Relaxed structures: P-6m2 ZrTe(10-10) on Fm-3m Cu(100)

4 cells of ZrTe(10-10) on 9 of Cu(100), with [0001] along [011]; the film is strained by +0.0% and −2.3% in the plane and +1.4% along its normal. The learned potential PET-MAD placed the film on the substrate, for up to three pairs of terminations. DFT then relaxed up to 6 Å on each side of the interface, with the rest of the substrate held and the rest of the film rigid, and the same atoms of each slab alone.

The interface (63 Cu, 16 Te and 16 Zr atoms), relaxed in r2SCAN+rVV10:
95
Lattice="7.5718 0 0 0 7.5718 0 0 0 38.4" pbc="T T F"
Cu 0 2.523 7.355
Cu 2.524 2.523 7.355
Cu 5.048 2.523 7.355
Cu 0 5.047 7.355
Cu 2.524 5.047 7.355
Cu 5.048 5.047 7.355
Cu 0 7.57 7.355
Cu 2.524 7.57 7.355
Cu 5.048 7.57 7.355
Cu 1.261 1.261 9.073
Cu 3.785 1.261 9.073
Cu 6.309 1.261 9.073
Cu 1.261 3.784 9.073
Cu 3.785 3.784 9.073
Cu 6.309 3.784 9.073
Cu 1.261 6.308 9.073
Cu 3.785 6.308 9.073
Cu 6.309 6.308 9.073
Cu 0.001 0.001 10.851
Cu 2.525 0.001 10.851
Cu 5.048 0.001 10.851
Cu 0.001 2.525 10.851
Cu 2.525 2.525 10.851
Cu 5.048 2.525 10.851
Cu 0.001 5.049 10.851
Cu 2.525 5.049 10.851
Cu 5.048 5.049 10.851
Cu 1.262 1.262 12.604
Cu 3.786 1.262 12.604
Cu 6.31 1.262 12.604
Cu 1.262 3.786 12.604
Cu 3.786 3.786 12.604
Cu 6.31 3.786 12.604
Cu 1.262 6.31 12.604
Cu 3.786 6.31 12.604
Cu 6.31 6.31 12.604
Cu 0.001 2.531 14.392
Cu 2.519 2.527 14.387
Cu 5.054 2.527 14.387
Cu 0 5.048 14.409
Cu 2.514 5.048 14.391
Cu 5.058 5.048 14.391
Cu 0.001 7.564 14.393
Cu 2.519 7.568 14.387
Cu 5.054 7.568 14.387
Cu 1.261 1.262 16.17
Cu 3.788 1.261 16.15
Cu 6.315 1.262 16.17
Cu 1.274 3.773 16.183
Cu 3.786 3.786 16.158
Cu 6.301 3.772 16.183
Cu 1.273 6.321 16.183
Cu 3.785 6.308 16.158
Cu 6.299 6.322 16.183
Cu 2.519 2.536 17.942
Cu 5.061 2.535 17.941
Cu 5.058 5.046 17.945
Cu 7.571 5.047 17.875
Cu 2.516 7.559 17.941
Cu 5.057 7.558 17.94
Cu 0.004 2.54 17.958
Cu 2.512 5.048 17.95
Cu 0.001 7.555 17.955
Te 3.796 1.254 20.095
Te 0.01 1.254 20.264
Te 3.796 5.039 20.265
Te 0.01 5.039 20.368
Zr 1.917 3.123 21.428
Zr 5.675 3.123 21.428
Zr 1.917 6.955 21.428
Zr 5.675 6.955 21.428
Te 0.011 3.143 23.608
Te 3.796 3.142 23.602
Te 0.011 6.934 23.608
Te 3.796 6.936 23.601
Zr 1.904 1.253 24.693
Zr 5.689 1.253 24.693
Zr 1.905 5.039 24.694
Zr 5.688 5.039 24.694
Te 0.01 1.253 26.908
Te 3.796 1.253 26.908
Te 0.01 5.039 26.908
Te 3.796 5.039 26.908
Zr 1.905 3.146 28.038
Zr 5.691 3.146 28.038
Zr 1.905 6.932 28.038
Zr 5.691 6.932 28.038
Te 0.011 3.154 30.263
Te 3.797 3.154 30.263
Te 0.011 6.939 30.263
Te 3.797 6.939 30.263
Zr 1.904 1.262 31.124
Zr 5.69 1.262 31.124
Zr 1.904 5.048 31.124
Zr 5.69 5.048 31.124

The strained slab of P-6m2 ZrTe(10-10) alone (16 Te and 16 Zr atoms), relaxed in r2SCAN+rVV10:
32
Lattice="7.5718 0 0 0 7.5718 0 0 0 25.6" pbc="T T F"
Te 0.011 1.248 7.35
Te 3.797 1.248 7.35
Te 0.011 5.034 7.35
Te 3.797 5.034 7.35
Zr 1.904 3.141 8.601
Zr 5.69 3.141 8.601
Zr 1.904 6.927 8.601
Zr 5.69 6.927 8.601
Te 0.011 3.142 10.778
Te 3.797 3.142 10.778
Te 0.011 6.928 10.778
Te 3.797 6.928 10.778
Zr 1.904 1.249 11.877
Zr 5.69 1.249 11.877
Zr 1.904 5.035 11.877
Zr 5.69 5.035 11.877
Te 0.011 1.249 14.09
Te 3.797 1.249 14.09
Te 0.011 5.035 14.09
Te 3.797 5.035 14.09
Zr 1.906 3.142 15.22
Zr 5.692 3.142 15.22
Zr 1.906 6.928 15.22
Zr 5.692 6.928 15.22
Te 0.012 3.149 17.445
Te 3.798 3.149 17.445
Te 0.012 6.935 17.445
Te 3.798 6.935 17.445
Zr 1.905 1.258 18.305
Zr 5.691 1.258 18.305
Zr 1.905 5.044 18.305
Zr 5.691 5.044 18.305
